Relaxed structures from a DFT study of W in place of Hf at the 180° domain wall on (010) in polar orthorhombic (Pca21) HfO2

They can include metastable forms and reference structures, such as a clean host or a free molecule. Learned potentials proposed many of the starting structures, and made any amorphous part.

The defect with the wall at one place (Hf111O224W, charge +2), relaxed in r2SCAN+rVV10:
336
Lattice="10.0866 5.2312 0 0 10.4624 0 0.0001 0.0002 35.0619" pbc="T T T"
O 1.306 1.25 0.224
O 1.306 6.481 0.224
O 6.349 6.481 0.224
O 3.827 6.598 0.224
O 8.871 6.598 0.224
O 6.349 11.712 0.224
O 3.827 11.829 0.224
O 8.871 11.829 0.224
Hf 0.081 2.796 1.152
Hf 5.124 2.796 1.152
Hf 2.602 5.051 1.151
Hf 7.646 5.051 1.152
Hf 0.081 8.027 1.152
Hf 5.124 8.027 1.152
Hf 2.602 10.282 1.151
Hf 7.646 10.282 1.151
O 1.95 3.282 2.11
O 4.472 4.564 2.11
O 1.95 8.514 2.111
O 6.994 8.514 2.111
O 4.472 9.795 2.111
O 9.515 9.795 2.111
O 6.994 13.745 2.111
O 9.515 15.026 2.111
O 1.96 5.897 2.884
O 7.003 5.898 2.884
O 4.482 7.179 2.884
O 9.525 7.179 2.885
O 1.959 11.129 2.884
O 7.003 11.129 2.885
O 4.482 12.41 2.884
O 9.525 12.41 2.885
Hf 0.097 0.175 3.835
Hf 2.619 2.439 3.835
Hf 0.098 5.406 3.836
Hf 5.141 5.406 3.835
Hf 2.619 7.67 3.835
Hf 7.662 7.67 3.835
Hf 5.141 10.637 3.835
Hf 7.663 12.901 3.835
O 3.873 3.851 4.796
O 1.351 3.993 4.797
O 6.395 3.993 4.797
O 3.873 9.082 4.796
O 8.916 9.082 4.798
O 1.351 9.224 4.798
O 6.394 9.224 4.798
O 8.916 14.313 4.798
O 1.356 1.381 5.217
O 3.878 6.462 5.216
O 8.921 6.462 5.218
O 1.356 6.613 5.217
O 6.4 6.612 5.217
O 3.878 11.693 5.216
O 8.921 11.693 5.218
O 6.4 11.844 5.217
Hf 0.091 2.785 6.16
Hf 5.134 2.785 6.157
Hf 2.613 5.058 6.158
Hf 7.656 5.057 6.159
Hf 0.091 8.016 6.16
Hf 5.134 8.016 6.158
Hf 2.613 10.289 6.158
Hf 7.656 10.288 6.159
O 1.926 3.301 7.149
O 4.449 4.541 7.15
O 4.448 9.772 7.149
O 1.926 8.533 7.151
O 6.969 8.533 7.153
O 9.491 9.772 7.152
O 6.969 13.764 7.152
O 9.489 15.002 7.154
O 1.935 5.908 7.885
O 6.98 5.91 7.885
O 4.457 7.163 7.883
O 9.501 7.163 7.887
O 1.934 11.14 7.883
O 6.982 11.142 7.885
O 4.457 12.393 7.881
O 9.502 12.395 7.887
Hf 0.096 0.17 8.843
Hf 2.617 2.439 8.839
Hf 0.095 5.4 8.843
Hf 5.14 5.401 8.84
Hf 2.617 7.671 8.841
Hf 7.662 7.671 8.842
Hf 5.141 10.632 8.838
Hf 7.664 12.905 8.841
O 3.87 3.842 9.819
O 1.346 3.994 9.824
O 6.394 3.998 9.825
O 3.869 9.075 9.819
O 8.913 9.072 9.825
O 1.347 9.231 9.827
O 6.392 9.229 9.824
O 8.916 14.307 9.834
O 1.364 1.386 10.234
O 3.884 6.455 10.231
O 8.93 6.452 10.244
O 1.362 6.616 10.234
O 6.407 6.616 10.236
O 3.886 11.686 10.228
O 8.929 11.688 10.239
O 6.408 11.848 10.232
Hf 0.092 2.778 11.174
Hf 5.138 2.78 11.166
Hf 2.614 5.055 11.164
Hf 7.655 5.055 11.176
Hf 0.095 8.014 11.173
Hf 5.135 8.015 11.163
Hf 2.617 10.292 11.169
Hf 7.657 10.291 11.168
O 1.921 3.303 12.177
O 4.445 4.535 12.166
O 1.929 8.534 12.169
O 6.968 8.538 12.18
O 4.45 9.769 12.17
O 9.489 9.768 12.169
O 6.967 13.762 12.181
O 9.472 14.985 12.21
O 1.945 5.904 12.902
O 6.983 5.912 12.909
O 4.462 7.163 12.898
O 9.503 7.161 12.923
O 1.924 11.137 12.902
O 6.995 11.151 12.906
O 4.454 12.387 12.892
O 9.518 12.402 12.921
Hf 2.627 2.431 13.849
Hf 0.104 5.389 13.844
Hf 5.133 5.396 13.842
Hf 2.629 7.671 13.842
Hf 5.152 10.633 13.848
Hf 0.101 0.171 13.87
Hf 7.662 7.675 13.852
Hf 7.682 12.909 13.862
O 3.878 3.831 14.836
O 1.352 3.989 14.848
O 6.394 4.002 14.825
O 3.871 9.077 14.835
O 8.923 9.068 14.836
O 1.354 9.23 14.841
O 6.396 9.229 14.842
O 8.929 14.309 14.951
O 3.889 6.455 15.246
O 1.373 6.606 15.244
O 3.896 11.677 15.243
O 6.423 11.854 15.247
O 1.377 1.376 15.261
O 8.942 6.451 15.311
O 6.405 6.609 15.251
O 8.948 11.668 15.253
Hf 0.119 2.797 16.172
Hf 5.142 2.773 16.185
Hf 2.641 5.048 16.194
Hf 7.603 5.08 16.169
Hf 0.144 7.961 16.179
Hf 5.133 8.018 16.186
Hf 2.627 10.28 16.183
Hf 7.667 10.284 16.184
O 1.982 8.498 17.137
O 1.963 3.267 17.166
O 4.497 4.551 17.161
O 7.011 8.509 17.163
O 9.515 9.748 17.192
O 4.458 9.774 17.175
O 7.014 13.772 17.165
O 9.624 15.082 17.346
O 1.944 5.894 17.919
O 7.008 5.914 17.925
O 4.472 7.168 17.924
O 6.969 11.141 17.912
O 4.412 12.38 17.901
O 9.506 12.424 17.912
O 9.605 7.102 17.996
O 1.812 11.078 17.965
W 0.056 0.205 18.905
Hf 2.592 2.456 18.893
Hf 0.085 5.42 18.887
Hf 5.137 5.403 18.882
Hf 2.622 7.675 18.86
Hf 7.622 7.694 18.888
Hf 5.099 10.639 18.892
Hf 7.629 12.875 18.867
O 1.222 9.206 19.703
O 1.3 3.875 19.82
O 6.364 3.851 19.812
O 3.824 3.979 19.797
O 6.321 9.09 19.801
O 3.787 9.217 19.816
O 8.857 9.214 19.805
O 8.904 14.54 19.757
O 1.264 1.343 20.207
O 8.943 6.423 20.189
O 1.344 6.661 20.248
O 8.892 11.729 20.249
O 3.868 6.474 20.254
O 6.403 6.609 20.267
O 3.817 11.719 20.258
O 6.353 11.819 20.251
Hf 0.03 2.838 21.226
Hf 5.069 2.792 21.201
Hf 2.566 5.066 21.198
Hf 7.57 5.051 21.219
Hf 0.028 8.034 21.212
Hf 5.066 8.024 21.206
Hf 2.55 10.291 21.224
Hf 7.582 10.293 21.198
O 3.196 3.292 22.137
O 0.678 4.586 22.138
O 5.721 4.569 22.14
O 3.179 8.516 22.133
O 8.248 8.501 22.124
O 0.684 9.797 22.126
O 5.719 9.796 22.142
O 8.238 13.735 22.099
O 0.7 1.937 22.889
O 3.199 5.915 22.911
O 8.261 5.918 22.886
O 0.665 7.184 22.906
O 5.722 7.175 22.91
O 3.208 11.144 22.907
O 8.238 11.134 22.905
O 5.723 12.408 22.907
Hf 0.023 0.178 23.893
Hf 2.546 2.453 23.896
Hf 0.013 5.411 23.9
Hf 5.055 5.41 23.898
Hf 2.538 7.678 23.898
Hf 7.577 7.68 23.894
Hf 5.065 10.639 23.896
Hf 7.579 12.906 23.886
O 1.268 3.853 24.817
O 6.314 3.852 24.818
O 3.791 4.003 24.824
O 1.269 9.088 24.817
O 6.314 9.083 24.823
O 3.792 9.232 24.817
O 8.834 9.232 24.816
O 8.834 14.464 24.805
O 1.288 1.241 25.236
O 1.286 6.472 25.238
O 6.333 6.469 25.238
O 3.808 6.616 25.244
O 8.854 6.615 25.228
O 6.335 11.704 25.238
O 3.811 11.847 25.241
O 8.85 11.849 25.236
Hf 0.017 2.792 26.22
Hf 5.062 2.793 26.221
Hf 2.537 5.062 26.223
Hf 7.583 5.059 26.216
Hf 0.016 8.026 26.219
Hf 5.06 8.025 26.222
Hf 2.54 10.294 26.22
Hf 7.582 10.293 26.221
O 3.218 3.3 27.172
O 0.694 4.556 27.168
O 5.742 4.556 27.171
O 3.217 8.532 27.17
O 8.261 8.529 27.169
O 0.695 9.788 27.168
O 5.74 9.788 27.171
O 8.262 13.761 27.167
O 0.708 1.932 27.906
O 3.228 5.922 27.909
O 8.274 5.923 27.903
O 0.708 7.163 27.905
O 5.75 7.163 27.908
O 3.229 11.154 27.908
O 8.273 11.154 27.907
O 5.752 12.394 27.908
Hf 0.023 0.176 28.902
Hf 2.546 2.447 28.904
Hf 0.023 5.407 28.903
Hf 5.067 5.406 28.903
Hf 2.545 7.679 28.903
Hf 7.588 7.678 28.902
Hf 5.067 10.638 28.904
Hf 7.589 12.91 28.902
O 1.278 3.852 29.838
O 6.321 3.851 29.839
O 3.8 4.001 29.839
O 1.278 9.083 29.838
O 6.321 9.082 29.838
O 3.8 9.232 29.839
O 8.843 9.232 29.838
O 8.843 14.464 29.837
O 1.286 1.24 30.259
O 1.287 6.472 30.259
O 6.33 6.471 30.259
O 3.808 6.612 30.26
O 8.851 6.612 30.258
O 6.331 11.703 30.259
O 3.808 11.844 30.26
O 8.852 11.844 30.259
Hf 0.017 2.794 31.226
Hf 5.061 2.794 31.227
Hf 2.539 5.058 31.226
Hf 7.582 5.057 31.226
Hf 0.017 8.026 31.227
Hf 5.06 8.025 31.227
Hf 2.538 10.289 31.226
Hf 7.582 10.289 31.226
O 3.197 3.284 32.172
O 0.676 4.567 32.171
O 5.72 4.567 32.172
O 3.197 8.515 32.171
O 8.241 8.515 32.171
O 0.676 9.798 32.171
O 5.72 9.798 32.172
O 8.241 13.746 32.171
O 0.688 1.949 32.945
O 3.211 5.901 32.946
O 8.254 5.901 32.945
O 0.689 7.18 32.945
O 5.732 7.181 32.946
O 3.21 11.132 32.946
O 8.254 11.132 32.945
O 5.732 12.412 32.946
Hf 0.036 0.181 33.91
Hf 2.558 2.437 33.91
Hf 0.036 5.412 33.91
Hf 5.08 5.412 33.91
Hf 2.558 7.668 33.91
Hf 7.601 7.668 33.91
Hf 5.08 10.644 33.91
Hf 7.601 12.899 33.91
O 3.856 3.865 34.832
O 1.334 3.983 34.832
O 6.377 3.983 34.832
O 3.856 9.096 34.832
O 8.899 9.096 34.832
O 1.334 9.215 34.832
O 6.377 9.214 34.832
O 8.899 14.327 34.832

The defect with the wall at one place (Hf111O224W, charge +2), relaxed in r2SCAN+rVV10:
336
Lattice="10.0866 5.2312 0 0 10.4624 0 0.0001 0.0002 35.0619" pbc="T T T"
O 1.3 1.25 0.225
O 1.3 6.482 0.225
O 6.344 6.481 0.225
O 3.822 6.598 0.225
O 8.865 6.598 0.225
O 6.344 11.713 0.225
O 3.822 11.83 0.225
O 8.865 11.83 0.225
Hf 0.076 2.796 1.152
Hf 5.12 2.796 1.152
Hf 2.598 5.051 1.151
Hf 7.641 5.051 1.151
Hf 0.076 8.028 1.152
Hf 5.12 8.028 1.152
Hf 2.598 10.283 1.151
Hf 7.641 10.282 1.151
O 1.948 3.282 2.11
O 4.469 4.564 2.11
O 1.947 8.513 2.11
O 6.991 8.514 2.111
O 4.469 9.795 2.11
O 9.512 9.795 2.111
O 6.991 13.745 2.11
O 9.512 15.026 2.111
O 1.958 5.898 2.884
O 7.002 5.898 2.884
O 4.48 7.178 2.884
O 9.524 7.179 2.885
O 1.958 11.129 2.884
O 7.002 11.129 2.885
O 4.481 12.41 2.884
O 9.524 12.41 2.885
Hf 0.097 0.175 3.835
Hf 2.619 2.439 3.834
Hf 0.097 5.406 3.835
Hf 5.141 5.406 3.835
Hf 2.619 7.67 3.834
Hf 7.662 7.67 3.835
Hf 5.141 10.637 3.834
Hf 7.662 12.901 3.835
O 3.874 3.851 4.796
O 1.352 3.993 4.796
O 6.396 3.993 4.796
O 3.874 9.081 4.796
O 8.917 9.081 4.797
O 1.352 9.224 4.797
O 6.395 9.224 4.797
O 8.917 14.313 4.798
O 1.357 1.381 5.217
O 3.879 6.462 5.216
O 8.922 6.462 5.218
O 1.357 6.612 5.217
O 6.401 6.612 5.217
O 3.879 11.694 5.215
O 8.922 11.694 5.218
O 6.401 11.843 5.217
Hf 0.093 2.785 6.159
Hf 5.136 2.785 6.156
Hf 2.615 5.057 6.157
Hf 7.658 5.057 6.158
Hf 0.093 8.016 6.159
Hf 5.136 8.016 6.157
Hf 2.615 10.288 6.157
Hf 7.658 10.288 6.158
O 1.93 3.3 7.149
O 4.452 4.542 7.148
O 4.452 9.772 7.147
O 1.93 8.532 7.15
O 6.973 8.532 7.152
O 9.495 9.772 7.151
O 6.973 13.763 7.151
O 9.492 15.001 7.153
O 1.94 5.908 7.884
O 6.985 5.909 7.884
O 4.463 7.162 7.882
O 9.506 7.162 7.886
O 1.939 11.14 7.882
O 6.987 11.142 7.883
O 4.462 12.392 7.879
O 9.508 12.394 7.886
Hf 0.103 0.169 8.841
Hf 2.624 2.439 8.837
Hf 0.102 5.399 8.841
Hf 5.147 5.399 8.838
Hf 2.623 7.671 8.839
Hf 7.669 7.67 8.84
Hf 5.147 10.631 8.836
Hf 7.67 12.904 8.84
O 3.878 3.84 9.817
O 1.354 3.994 9.823
O 6.402 3.998 9.823
O 3.877 9.073 9.818
O 8.921 9.071 9.824
O 1.355 9.23 9.826
O 6.4 9.228 9.822
O 8.924 14.305 9.833
O 1.372 1.385 10.232
O 3.892 6.454 10.23
O 8.939 6.451 10.242
O 1.37 6.616 10.232
O 6.416 6.616 10.234
O 3.894 11.684 10.226
O 8.937 11.686 10.237
O 6.416 11.847 10.229
Hf 0.101 2.777 11.173
Hf 5.147 2.779 11.164
Hf 2.623 5.054 11.162
Hf 7.665 5.054 11.175
Hf 0.104 8.012 11.172
Hf 5.145 8.013 11.162
Hf 2.626 10.291 11.167
Hf 7.665 10.29 11.166
O 1.928 3.303 12.178
O 4.453 4.532 12.166
O 1.935 8.535 12.17
O 6.975 8.539 12.181
O 4.456 9.766 12.171
O 9.495 9.764 12.171
O 6.974 13.763 12.181
O 9.479 14.982 12.212
O 1.956 5.904 12.897
O 6.995 5.913 12.905
O 4.474 7.16 12.894
O 9.515 7.158 12.92
O 1.935 11.137 12.899
O 7.005 11.151 12.901
O 4.464 12.384 12.888
O 9.529 12.397 12.916
Hf 2.642 2.431 13.847
Hf 0.119 5.384 13.842
Hf 5.15 5.393 13.839
Hf 2.645 7.671 13.838
Hf 7.68 7.677 13.85
Hf 5.167 10.631 13.844
Hf 0.117 0.168 13.869
Hf 7.697 12.907 13.859
O 3.896 3.822 14.841
O 6.41 4.005 14.829
O 3.885 9.07 14.842
O 8.94 9.06 14.845
O 1.372 9.234 14.849
O 6.413 9.234 14.847
O 1.369 3.993 14.853
O 8.944 14.298 14.958
O 3.907 6.445 15.239
O 1.391 6.613 15.235
O 6.424 6.614 15.245
O 3.913 11.667 15.236
O 8.965 11.656 15.246
O 6.44 11.86 15.241
O 1.395 1.383 15.258
O 8.959 6.442 15.304
Hf 0.131 2.79 16.182
Hf 5.156 2.766 16.19
Hf 2.655 5.047 16.189
Hf 7.619 5.08 16.168
Hf 0.158 7.951 16.181
Hf 5.15 8.013 16.183
Hf 2.641 10.284 16.186
Hf 7.679 10.289 16.191
O 1.949 3.287 17.189
O 4.482 4.527 17.188
O 1.957 8.524 17.175
O 6.994 8.525 17.186
O 9.491 9.727 17.225
O 4.443 9.752 17.201
O 6.998 13.789 17.192
O 9.6 15.07 17.369
O 1.934 5.912 17.882
O 7.011 5.93 17.901
O 4.478 7.139 17.897
O 1.803 11.101 17.944
O 6.963 11.165 17.893
O 4.398 12.355 17.876
O 9.498 12.398 17.886
O 9.613 7.098 17.979
Hf 2.673 7.661 18.848
W 0.1 0.185 18.901
Hf 2.627 2.475 18.896
Hf 0.118 5.413 18.888
Hf 5.185 5.387 18.881
Hf 7.665 7.694 18.879
Hf 5.139 10.632 18.89
Hf 7.667 12.895 18.877
O 3.906 3.835 19.835
O 6.44 3.998 19.848
O 3.861 9.071 19.848
O 6.409 9.232 19.827
O 1.304 9.372 19.785
O 8.989 14.36 19.77
O 1.386 4.045 19.85
O 8.942 9.036 19.868
O 1.32 1.396 20.206
O 8.996 6.343 20.153
O 3.923 6.449 20.238
O 1.385 6.681 20.219
O 3.866 11.7 20.248
O 8.932 11.705 20.25
O 6.399 11.843 20.248
O 6.462 6.629 20.264
Hf 5.152 2.785 21.229
Hf 2.656 5.087 21.226
Hf 0.103 8.022 21.24
Hf 5.152 8.022 21.224
Hf 2.641 10.313 21.244
Hf 7.665 10.29 21.23
Hf 0.138 2.834 21.261
Hf 7.663 5.043 21.257
O 1.953 8.532 22.127
O 1.97 3.294 22.16
O 4.493 4.562 22.167
O 6.992 8.531 22.174
O 4.477 9.8 22.166
O 9.529 9.811 22.174
O 7.022 13.743 22.161
O 9.514 15.019 22.162
O 1.931 5.92 22.916
O 6.969 5.907 22.934
O 4.447 7.177 22.92
O 9.464 7.159 22.885
O 6.981 11.143 22.931
O 1.918 11.16 22.916
O 4.455 12.406 22.93
O 9.507 12.417 22.93
Hf 0.06 0.185 23.917
Hf 2.596 2.447 23.927
Hf 0.069 5.42 23.927
Hf 5.105 5.417 23.922
Hf 2.587 7.679 23.905
Hf 7.622 7.677 23.92
Hf 5.114 10.645 23.92
Hf 7.632 12.901 23.927
O 1.285 3.868 24.814
O 6.327 3.864 24.817
O 3.806 3.995 24.823
O 1.283 9.103 24.804
O 6.325 9.097 24.825
O 3.804 9.225 24.816
O 8.849 9.22 24.815
O 8.849 14.456 24.819
O 1.311 1.371 25.264
O 3.828 6.496 25.265
O 8.879 6.493 25.261
O 1.316 6.607 25.267
O 6.353 6.6 25.275
O 3.835 11.721 25.271
O 8.88 11.72 25.273
O 6.357 11.83 25.277
Hf 0.018 2.803 26.224
Hf 5.062 2.802 26.227
Hf 2.54 5.06 26.226
Hf 7.582 5.057 26.223
Hf 0.021 8.036 26.223
Hf 5.057 8.034 26.226
Hf 2.539 10.288 26.223
Hf 7.583 10.284 26.226
O 3.186 3.285 27.155
O 0.664 4.577 27.151
O 5.711 4.575 27.156
O 3.184 8.516 27.155
O 8.233 8.513 27.156
O 0.666 9.807 27.151
O 5.709 9.805 27.159
O 8.231 13.746 27.155
O 0.67 1.949 27.93
O 3.192 5.909 27.931
O 8.235 5.909 27.929
O 0.668 7.181 27.93
O 5.711 7.181 27.933
O 3.191 11.139 27.93
O 8.232 11.138 27.933
O 5.711 12.413 27.935
Hf 0.009 0.18 28.907
Hf 2.532 2.445 28.908
Hf 0.009 5.411 28.908
Hf 5.054 5.411 28.909
Hf 2.531 7.677 28.909
Hf 7.574 7.677 28.909
Hf 5.053 10.642 28.91
Hf 7.575 12.908 28.908
O 1.268 3.86 29.835
O 6.312 3.859 29.837
O 3.79 3.996 29.837
O 1.268 9.091 29.835
O 6.311 9.09 29.838
O 3.79 9.227 29.837
O 8.833 9.227 29.837
O 8.833 14.459 29.836
O 1.277 1.246 30.266
O 1.277 6.477 30.266
O 6.321 6.476 30.268
O 3.799 6.609 30.267
O 8.842 6.609 30.265
O 6.321 11.708 30.268
O 3.798 11.841 30.267
O 8.842 11.841 30.267
Hf 0.009 2.796 31.227
Hf 5.052 2.796 31.228
Hf 2.53 5.058 31.227
Hf 7.574 5.058 31.228
Hf 0.009 8.027 31.228
Hf 5.052 8.027 31.228
Hf 2.53 10.289 31.227
Hf 7.573 10.289 31.228
O 3.187 3.284 32.171
O 0.666 4.569 32.171
O 5.71 4.568 32.172
O 3.187 8.515 32.171
O 8.231 8.515 32.171
O 0.666 9.8 32.171
O 5.71 9.799 32.172
O 8.231 13.746 32.171
O 0.678 1.952 32.948
O 3.2 5.9 32.948
O 8.244 5.9 32.948
O 0.678 7.183 32.948
O 5.721 7.183 32.949
O 3.2 11.131 32.948
O 8.243 11.131 32.949
O 5.721 12.414 32.949
Hf 0.029 0.182 33.911
Hf 2.551 2.437 33.911
Hf 0.029 5.414 33.911
Hf 5.073 5.413 33.912
Hf 2.551 7.668 33.911
Hf 7.595 7.668 33.911
Hf 5.073 10.645 33.912
Hf 7.594 12.899 33.911
O 3.85 3.865 34.832
O 1.328 3.984 34.832
O 6.371 3.984 34.832
O 3.85 9.096 34.832
O 8.893 9.096 34.832
O 1.328 9.216 34.832
O 6.371 9.215 34.833
O 8.893 14.327 34.832
